Relaxed structures from a DFT study of Se on Au's site at the intrinsic stacking fault on (111) in Au (Fm-3m)

They can include metastable forms and reference structures, such as a clean host or a free molecule. Learned potentials proposed many of the starting structures, and made any amorphous part.

A guest at one site (Au131Se), relaxed in r2SCAN:
132
Lattice="8.7494 -5.0515 0 0 10.1029 0 0 0 26.2413" pbc="T T T"
Au 5.833 -3.368 2.358
Au 1.458 -0.842 2.351
Au 4.376 -0.843 2.355
Au 7.292 -0.842 2.358
Au 0 1.684 2.351
Au 2.917 1.684 2.351
Au 5.833 1.683 2.358
Au 1.458 4.211 2.355
Au 4.374 4.21 2.358
Au 7.29 4.209 2.355
Au 0 6.736 2.358
Au 2.917 6.736 2.358
Au 2.917 -1.684 4.733
Au 5.83 -1.682 4.735
Au 1.458 0.842 4.726
Au 4.376 0.841 4.733
Au 7.291 0.842 4.738
Au 0 3.369 4.733
Au 2.916 3.369 4.733
Au 5.836 3.37 4.735
Au 8.748 3.367 4.733
Au 1.458 5.89 4.735
Au 4.375 5.893 4.738
Au 7.29 5.893 4.733
Au 4.372 -2.524 7.118
Au 7.285 -2.522 7.101
Au 0.001 0.001 7.108
Au 2.915 0.001 7.108
Au 5.83 0.001 7.118
Au 1.458 2.525 7.108
Au 4.38 2.529 7.101
Au 7.294 2.528 7.118
Au 0.001 5.048 7.118
Au 2.916 5.048 7.118
Au 5.836 5.053 7.118
Au 1.458 7.571 7.101
Au 5.827 -3.357 9.487
Au 8.746 -3.365 9.482
Au 4.355 -0.831 9.506
Au 7.279 -0.842 9.487
Au 2.92 1.686 9.482
Au 5.839 1.695 9.487
Au 1.458 4.187 9.506
Au 4.387 4.209 9.487
Au 7.311 4.221 9.506
Au 0.007 6.725 9.487
Au 2.91 6.725 9.487
Au 1.458 9.257 9.482
Au 5.818 -1.675 11.892
Au 8.719 -1.663 11.886
Au 7.291 0.842 11.891
Au 4.408 0.858 11.886
Au 8.747 3.33 11.886
Au 2.947 3.389 11.886
Au 5.848 3.376 11.892
Au 1.458 5.876 11.892
Au 4.375 5.893 11.891
Au 7.257 5.91 11.886
Au 2.919 8.382 11.886
Se 1.458 0.842 12.068
Au 5.821 -3.361 14.31
Au 8.719 -3.35 14.346
Au 4.369 -0.839 14.297
Au 7.28 -0.835 14.31
Au 2.947 1.701 14.346
Au 5.844 1.691 14.31
Au 1.458 4.203 14.297
Au 4.386 4.216 14.31
Au 7.297 4.213 14.297
Au 0 6.722 14.31
Au 2.916 6.722 14.31
Au 1.458 9.226 14.346
Au 2.922 -1.685 16.703
Au 5.832 -1.683 16.703
Au 1.458 0.842 16.709
Au 4.378 0.838 16.703
Au 7.291 0.842 16.706
Au 0.002 3.373 16.703
Au 2.915 3.373 16.703
Au 5.834 3.368 16.703
Au 8.744 3.366 16.703
Au 1.458 5.893 16.703
Au 4.375 5.893 16.706
Au 7.287 5.889 16.703
Au 7.29 -2.525 19.08
Au 0.001 0 19.086
Au 2.916 0 19.086
Au 5.831 0.002 19.081
Au 8.748 -0.003 19.081
Au 1.458 2.525 19.086
Au 4.376 2.526 19.08
Au 7.294 2.526 19.081
Au 2.918 5.048 19.081
Au 5.835 5.054 19.081
Au 1.458 7.576 19.08
Au 4.371 7.578 19.081
Au 5.832 -3.367 21.457
Au 1.458 -0.843 21.464
Au 4.375 -0.842 21.46
Au 7.29 -0.842 21.457
Au -0.001 1.684 21.464
Au 2.917 1.684 21.464
Au 5.833 1.684 21.457
Au 1.458 4.21 21.46
Au 4.375 4.21 21.457
Au 7.291 4.21 21.46
Au 0 6.735 21.457
Au 2.916 6.735 21.457
Au 7.288 -4.209 23.84
Au 5.832 -1.683 23.837
Au 8.747 -1.682 23.84
Au 1.458 0.842 23.84
Au 4.377 0.843 23.84
Au 7.291 0.842 23.839
Au 2.918 3.37 23.84
Au 5.834 3.368 23.837
Au 1.458 5.892 23.837
Au 4.375 5.893 23.839
Au -0.001 8.416 23.84
Au 2.917 8.416 23.84
Au 4.375 -2.525 26.219
Au 7.288 -2.524 26.217
Au 0 0 26.215
Au 2.917 0 26.215
Au 5.833 0 26.219
Au 1.458 2.526 26.215
Au 4.378 2.527 26.217
Au 7.291 2.526 26.219
Au 0 5.051 26.219
Au 2.916 5.051 26.219
Au 5.833 5.051 26.219
Au 1.458 7.574 26.217

A guest at one site (Au131Se), relaxed in r2SCAN:
132
Lattice="8.7494 -5.0515 0 0 10.1029 0 0 0 26.2413" pbc="T T T"
Au 8.748 -3.369 2.349
Au 4.377 -0.842 2.349
Au 2.916 1.684 2.342
Au 5.834 1.682 2.349
Au 1.459 4.211 2.349
Au 4.374 4.211 2.349
Au 1.456 9.261 2.349
Au 5.833 -3.368 2.353
Au 7.289 -0.841 2.353
Au 7.293 4.211 2.353
Au 0 6.735 2.353
Au 2.916 6.733 2.353
Au 7.293 -4.207 4.735
Au 5.83 -1.683 4.735
Au 8.742 -1.679 4.719
Au 1.459 0.842 4.724
Au 4.374 0.842 4.724
Au 7.289 0.844 4.735
Au 2.916 3.367 4.724
Au 5.841 3.372 4.719
Au 1.457 5.89 4.735
Au 4.376 5.89 4.735
Au 0.003 8.42 4.735
Au 2.916 8.41 4.719
Au 7.289 -2.52 7.108
Au 0.011 0.006 7.118
Au 2.916 -0.004 7.094
Au 5.822 0.006 7.118
Au 8.744 -0.001 7.108
Au 1.455 2.528 7.094
Au 4.378 2.528 7.094
Au 7.293 2.531 7.108
Au 2.916 5.039 7.118
Au 5.839 5.05 7.108
Au 1.462 7.573 7.108
Au 4.371 7.573 7.108
Au 5.833 -3.368 9.498
Au 8.727 -3.363 9.496
Au 4.382 -0.864 9.496
Au 7.287 -0.839 9.5
Au 5.855 1.689 9.496
Au 1.443 4.227 9.496
Au 4.39 4.227 9.496
Au 7.296 4.212 9.5
Au 0 6.735 9.498
Au 2.916 6.73 9.5
Au 1.451 9.239 9.496
Se 2.916 1.684 9.677
Au 5.839 -1.69 11.903
Au 8.746 -1.682 11.902
Au 1.427 0.824 11.948
Au 4.406 0.824 11.948
Au 7.299 0.84 11.903
Au 2.916 3.404 11.948
Au 5.837 3.37 11.902
Au 8.744 3.362 11.903
Au 1.456 5.901 11.903
Au 4.377 5.901 11.903
Au 7.283 5.892 11.903
Au 2.916 8.415 11.902
Au 5.833 -3.368 14.313
Au 8.746 -3.362 14.314
Au 4.371 -0.848 14.314
Au 7.284 -0.838 14.313
Au 2.916 1.684 14.322
Au 5.836 1.69 14.314
Au 1.451 4.21 14.314
Au 4.381 4.21 14.314
Au 7.298 4.214 14.313
Au 0 6.735 14.313
Au 2.916 6.727 14.313
Au 1.462 9.255 14.314
Au 7.294 -4.206 16.7
Au 5.829 -1.683 16.7
Au 8.747 -1.683 16.7
Au 1.459 0.842 16.706
Au 4.374 0.842 16.706
Au 7.288 0.845 16.7
Au 2.916 3.367 16.706
Au 5.835 3.369 16.7
Au 1.457 5.889 16.7
Au 4.376 5.889 16.7
Au 0.004 8.42 16.7
Au 2.916 8.417 16.7
Au 7.29 -2.525 19.076
Au 0 0 19.079
Au 2.916 -0.001 19.084
Au 5.833 0 19.079
Au 8.748 0 19.076
Au 1.457 2.526 19.084
Au 4.376 2.526 19.084
Au 7.292 2.527 19.076
Au 2.916 5.052 19.079
Au 5.834 5.052 19.076
Au 1.459 7.576 19.076
Au 4.374 7.576 19.076
Au 5.833 -3.368 21.456
Au 8.747 -3.367 21.458
Au 4.376 -0.844 21.458
Au 7.291 -0.842 21.457
Au 2.916 1.684 21.459
Au 5.836 1.684 21.458
Au 1.457 4.212 21.458
Au 4.376 4.212 21.458
Au 7.292 4.21 21.457
Au 0 6.735 21.456
Au 2.916 6.735 21.457
Au 1.457 9.259 21.458
Au 7.291 -4.209 23.837
Au 5.832 -1.685 23.837
Au 8.747 -1.682 23.834
Au 1.457 0.841 23.832
Au 4.376 0.841 23.832
Au 7.292 0.843 23.837
Au 2.916 3.369 23.832
Au 5.836 3.369 23.834
Au 1.457 5.893 23.837
Au 4.376 5.893 23.837
Au 0.001 8.418 23.837
Au 2.916 8.416 23.834
Au 4.374 -2.526 26.216
Au 7.291 -2.525 26.216
Au 0 0 26.213
Au 2.916 -0.001 26.21
Au 5.833 0 26.213
Au 1.457 2.526 26.21
Au 4.376 2.526 26.21
Au 7.291 2.526 26.216
Au 0 5.051 26.216
Au 2.916 5.051 26.213
Au 5.833 5.051 26.216
Au 1.459 7.577 26.216

A guest at one site (Au131Se), relaxed in r2SCAN:
132
Lattice="8.7494 -5.0515 0 0 10.1029 0 0 0 26.2413" pbc="T T T"
Au 5.825 -3.363 2.336
Au 1.458 -0.842 2.341
Au 0 1.683 2.341
Au 2.924 1.688 2.336
Au 7.291 4.21 2.341
Au 0 6.727 2.336
Au 4.373 -0.84 2.352
Au 7.29 -0.844 2.352
Au 5.835 1.684 2.352
Au 1.459 4.207 2.352
Au 4.376 4.211 2.352
Au 2.914 6.736 2.352
Au 7.287 -4.207 4.712
Au 2.906 -1.678 4.734
Au 5.826 -1.685 4.726
Au 1.462 0.844 4.712
Au 4.377 0.848 4.726
Au 7.296 0.836 4.726
Au 0 3.356 4.734
Au 2.923 3.367 4.726
Au 5.843 3.374 4.734
Au 1.454 5.888 4.726
Au 4.372 5.9 4.726
Au 0 8.415 4.712
Au 4.371 -2.523 7.12
Au 7.275 -2.508 7.111
Au 2.94 0.005 7.111
Au 5.833 0 7.116
Au 1.474 2.544 7.111
Au 4.379 2.528 7.12
Au 7.283 2.503 7.111
Au 0 5.047 7.12
Au 2.916 5.051 7.116
Au 5.809 5.056 7.111
Au 1.466 7.554 7.111
Se 0 0 7.291
Au 5.832 -3.367 9.511
Au 4.382 -0.842 9.511
Au 7.288 -0.836 9.511
Au 2.917 1.684 9.511
Au 5.829 1.678 9.511
Au 1.461 4.216 9.511
Au 4.368 4.209 9.511
Au 0 6.734 9.511
Au 2.92 6.729 9.511
Au 1.489 -0.86 9.552
Au 0 1.719 9.552
Au 7.26 4.192 9.552
Au 7.288 -4.208 11.92
Au 2.921 -1.686 11.912
Au 5.834 -1.683 11.905
Au 1.461 0.844 11.92
Au 4.375 0.84 11.905
Au 7.29 0.842 11.905
Au 0 3.373 11.912
Au 2.915 3.369 11.905
Au 5.829 3.365 11.912
Au 1.46 5.894 11.905
Au 4.374 5.892 11.905
Au 0 8.416 11.92
Au 5.828 -3.365 14.31
Au 1.456 -0.841 14.317
Au 4.372 -0.839 14.309
Au 7.29 -0.846 14.309
Au 0 1.682 14.317
Au 2.921 1.687 14.31
Au 5.837 1.685 14.309
Au 1.459 4.206 14.309
Au 4.378 4.212 14.309
Au 7.293 4.211 14.317
Au 0 6.729 14.31
Au 2.913 6.737 14.309
Au 7.29 -4.209 16.703
Au 2.917 -1.684 16.699
Au 5.833 -1.683 16.696
Au 1.459 0.843 16.703
Au 4.375 0.842 16.696
Au 7.291 0.841 16.696
Au 0 3.368 16.699
Au 2.917 3.368 16.696
Au 5.833 3.367 16.699
Au 1.458 5.893 16.696
Au 4.374 5.893 16.696
Au 0 8.418 16.703
Au 4.375 -2.526 19.075
Au 7.29 -2.523 19.077
Au 0 0 19.079
Au 2.919 0 19.077
Au 5.833 0 19.076
Au 1.459 2.528 19.077
Au 4.374 2.526 19.075
Au 7.29 2.524 19.077
Au 0 5.052 19.075
Au 2.916 5.051 19.076
Au 5.83 5.051 19.077
Au 1.46 7.575 19.077
Au 5.831 -3.366 21.452
Au 1.459 -0.842 21.451
Au 4.375 -0.842 21.455
Au 7.291 -0.842 21.455
Au 0 1.684 21.451
Au 2.919 1.685 21.452
Au 5.833 1.684 21.455
Au 1.459 4.21 21.455
Au 4.374 4.21 21.455
Au 7.291 4.209 21.451
Au 0 6.733 21.452
Au 2.916 6.735 21.455
Au 7.29 -4.209 23.829
Au 2.916 -1.683 23.831
Au 5.833 -1.684 23.834
Au 1.459 0.843 23.829
Au 4.374 0.842 23.834
Au 7.291 0.842 23.834
Au 0 3.367 23.831
Au 2.916 3.367 23.834
Au 5.834 3.368 23.831
Au 1.458 5.894 23.834
Au 4.375 5.893 23.834
Au 0 8.418 23.829
Au 4.372 -2.524 26.21
Au 7.292 -2.524 26.209
Au 0 0 26.202
Au 2.918 -0.001 26.209
Au 5.833 0 26.211
Au 1.458 2.528 26.209
Au 4.377 2.527 26.21
Au 7.289 2.525 26.209
Au 0 5.049 26.21
Au 2.916 5.051 26.211
Au 5.832 5.05 26.209
Au 1.46 7.577 26.209

A guest at one site (Au131Se), relaxed in r2SCAN:
132
Lattice="8.7494 -5.0515 0 0 10.1029 0 0 0 26.2413" pbc="T T T"
Au 5.833 -3.368 2.36
Au 8.725 -3.368 2.36
Au 4.387 -0.863 2.36
Au 7.291 -0.842 2.36
Se 2.916 1.684 2.361
Au 5.857 1.684 2.36
Au 1.446 4.23 2.36
Au 4.387 4.23 2.36
Au 7.291 4.21 2.36
Au 0 6.735 2.36
Au 2.916 6.735 2.36
Au 1.446 9.24 2.36
Au 2.916 -1.678 4.748
Au 0.005 3.365 4.748
Au 5.828 3.365 4.748
Au 5.838 -1.685 4.753
Au 1.444 0.834 4.779
Au 4.389 0.834 4.779
Au 7.295 0.838 4.753
Au 2.916 3.384 4.779
Au 8.744 3.366 4.753
Au 1.459 5.899 4.753
Au 4.373 5.899 4.753
Au 7.287 5.89 4.753
Au 4.376 -2.524 7.131
Au 7.292 -2.528 7.131
Au 2.916 -0.001 7.144
Au 5.838 -0.003 7.143
Au 1.457 2.526 7.144
Au 4.376 2.526 7.144
Au 7.29 2.524 7.131
Au 8.744 5.048 7.143
Au 0.002 5.051 7.131
Au 2.916 5.058 7.143
Au 5.831 5.051 7.131
Au 1.457 7.579 7.131
Au 5.833 -3.368 9.511
Au 8.748 -3.366 9.516
Au 4.374 -0.844 9.516
Au 7.291 -0.842 9.51
Au 2.916 1.684 9.524
Au 5.835 1.685 9.516
Au 1.456 4.21 9.516
Au 4.377 4.21 9.516
Au 7.291 4.209 9.51
Au 0 6.735 9.511
Au 2.916 6.736 9.51
Au 1.459 9.259 9.516
Au 7.292 -4.209 11.9
Au 5.832 -1.684 11.9
Au 8.747 -1.682 11.903
Au 1.458 0.842 11.906
Au 4.375 0.842 11.906
Au 7.291 0.843 11.9
Au 2.916 3.368 11.906
Au 5.835 3.369 11.903
Au 1.458 5.893 11.9
Au 4.375 5.893 11.9
Au 0.001 8.419 11.9
Au 2.916 8.416 11.903
Au 5.833 -3.368 14.303
Au 8.747 -3.368 14.304
Au 4.376 -0.844 14.304
Au 7.292 -0.842 14.304
Au 2.916 1.684 14.304
Au 5.835 1.684 14.304
Au 1.457 4.211 14.304
Au 4.376 4.211 14.304
Au 7.291 4.209 14.304
Au 0 6.735 14.303
Au 2.916 6.736 14.304
Au 1.457 9.259 14.304
Au 7.291 -4.209 16.693
Au 5.832 -1.684 16.693
Au 8.747 -1.682 16.691
Au 1.458 0.842 16.688
Au 4.375 0.842 16.688
Au 7.291 0.843 16.693
Au 2.916 3.368 16.688
Au 5.836 3.369 16.691
Au 1.457 5.893 16.693
Au 4.376 5.893 16.693
Au 0.001 8.419 16.693
Au 2.916 8.416 16.691
Au 4.375 -2.526 19.072
Au 7.291 -2.525 19.072
Au 0 0 19.069
Au 2.916 -0.001 19.065
Au 5.833 0 19.069
Au 1.457 2.526 19.065
Au 4.376 2.526 19.065
Au 7.292 2.526 19.072
Au -0.001 5.052 19.072
Au 2.916 5.052 19.069
Au 5.834 5.052 19.072
Au 1.458 7.576 19.072
Au 8.748 -3.369 21.445
Au 4.377 -0.843 21.445
Au 2.916 1.684 21.437
Au 5.835 1.683 21.445
Au 1.458 4.212 21.445
Au 4.375 4.212 21.445
Au 1.456 9.26 21.445
Au 5.833 -3.368 21.45
Au 7.29 -0.841 21.452
Au 7.292 4.21 21.452
Au 0 6.735 21.45
Au 2.916 6.734 21.452
Au 7.293 -4.207 23.831
Au 5.83 -1.684 23.831
Au 8.744 -1.68 23.818
Au 1.457 0.841 23.817
Au 4.376 0.841 23.817
Au 7.29 0.844 23.831
Au 2.916 3.369 23.817
Au 5.839 3.371 23.818
Au 1.457 5.891 23.831
Au 4.376 5.891 23.831
Au 0.003 8.419 23.831
Au 2.916 8.412 23.818
Au 7.287 -2.522 26.209
Au 0.005 0.003 26.214
Au 2.916 -0.017 26.183
Au 5.828 0.003 26.214
Au 8.744 0.002 26.209
Au 1.444 2.534 26.183
Au 4.389 2.534 26.183
Au 7.295 2.53 26.209
Au 2.916 5.045 26.214
Au 5.838 5.053 26.209
Au 1.46 7.572 26.209
Au 4.373 7.572 26.209

A guest at one site (Au131Se), relaxed in r2SCAN:
132
Lattice="8.7494 -5.0515 0 0 10.1029 0 0 0 26.2413" pbc="T T T"
Au 5.838 -3.371 2.367
Au 1.473 -0.85 2.398
Au 4.379 -0.846 2.371
Au 7.292 -0.837 2.371
Au 0 1.7 2.398
Au 2.911 1.681 2.367
Au 5.828 1.682 2.371
Au 1.457 4.215 2.371
Au 4.371 4.206 2.371
Au 7.277 4.201 2.398
Au 0 6.741 2.367
Au 2.922 6.734 2.371
Au 5.835 -1.684 4.749
Au 4.373 0.84 4.749
Au 7.29 0.844 4.749
Au 2.914 3.368 4.749
Au 1.459 5.895 4.749
Au 4.376 5.891 4.749
Au 7.29 -4.209 4.763
Au 2.922 -1.687 4.761
Au 1.459 0.842 4.763
Au 0 3.374 4.761
Au 5.827 3.364 4.761
Au 0 8.418 4.763
Au 4.375 -2.526 7.129
Au 7.289 -2.525 7.135
Au 0 0 7.142
Au 2.918 0.001 7.135
Au 5.833 0 7.13
Au 1.46 2.527 7.135
Au 4.374 2.525 7.129
Au 7.291 2.523 7.135
Au 0 5.052 7.129
Au 2.916 5.051 7.13
Au 5.831 5.053 7.135
Au 1.458 7.575 7.135
Au 5.832 -3.367 9.51
Au 1.459 -0.842 9.514
Au 4.375 -0.842 9.508
Au 7.291 -0.842 9.508
Au 0 1.685 9.514
Au 2.917 1.684 9.51
Au 5.833 1.684 9.508
Au 1.458 4.21 9.508
Au 4.375 4.209 9.508
Au 7.29 4.209 9.514
Au 0 6.734 9.51
Au 2.917 6.735 9.508
Au 7.29 -4.209 11.901
Au 2.918 -1.685 11.9
Au 5.832 -1.683 11.897
Au 1.46 0.843 11.901
Au 4.376 0.842 11.897
Au 7.291 0.841 11.897
Au 0 3.37 11.9
Au 2.917 3.368 11.897
Au 5.831 3.367 11.9
Au 1.459 5.893 11.897
Au 4.374 5.893 11.897
Au 0 8.418 11.901
Au 5.831 -3.367 14.298
Au 1.46 -0.843 14.297
Au 4.376 -0.842 14.301
Au 7.291 -0.841 14.301
Au 0 1.685 14.297
Au 2.918 1.685 14.298
Au 5.832 1.683 14.301
Au 1.459 4.21 14.301
Au 4.374 4.21 14.301
Au 7.29 4.209 14.297
Au 0 6.733 14.298
Au 2.917 6.734 14.301
Au 7.29 -4.209 16.684
Au 2.917 -1.684 16.688
Au 5.833 -1.684 16.69
Au 1.459 0.842 16.684
Au 4.375 0.842 16.69
Au 7.291 0.842 16.69
Au 0 3.369 16.688
Au 2.917 3.368 16.69
Au 5.832 3.367 16.688
Au 1.458 5.893 16.69
Au 4.375 5.894 16.69
Au 0 8.418 16.684
Au 4.374 -2.525 19.07
Au 7.291 -2.523 19.063
Au 0 0 19.056
Au 2.918 -0.001 19.063
Au 5.833 0 19.068
Au 1.458 2.528 19.063
Au 4.375 2.526 19.07
Au 7.289 2.525 19.063
Au 0 5.051 19.07
Au 2.916 5.051 19.068
Au 5.831 5.05 19.063
Au 1.46 7.576 19.063
Au 5.827 -3.364 21.437
Au 1.459 -0.842 21.436
Au 4.373 -0.84 21.449
Au 7.29 -0.844 21.449
Au 0 1.685 21.436
Au 2.922 1.687 21.437
Au 5.835 1.684 21.449
Au 1.459 4.207 21.449
Au 4.376 4.212 21.449
Au 7.29 4.209 21.436
Au 0 6.729 21.437
Au 2.914 6.735 21.449
Au 7.277 -4.201 23.801
Au 2.911 -1.681 23.832
Au 5.828 -1.682 23.827
Au 4.379 0.846 23.827
Au 7.292 0.837 23.827
Au 1.473 0.85 23.801
Au 0 3.361 23.832
Au 2.922 3.369 23.827
Au 5.838 3.371 23.832
Au 1.457 5.888 23.827
Au 4.371 5.897 23.827
Au 0 8.402 23.801
Au 4.375 -2.526 26.22
Au 7.279 -2.505 26.22
Se 0 0 26.22
Au 2.941 0 26.22
Au 5.833 0 26.22
Au 1.47 2.547 26.22
Au 4.375 2.526 26.22
Au 7.279 2.505 26.22
Au 0 5.051 26.22
Au 2.916 5.051 26.22
Au 5.809 5.051 26.22
Au 1.47 7.556 26.22
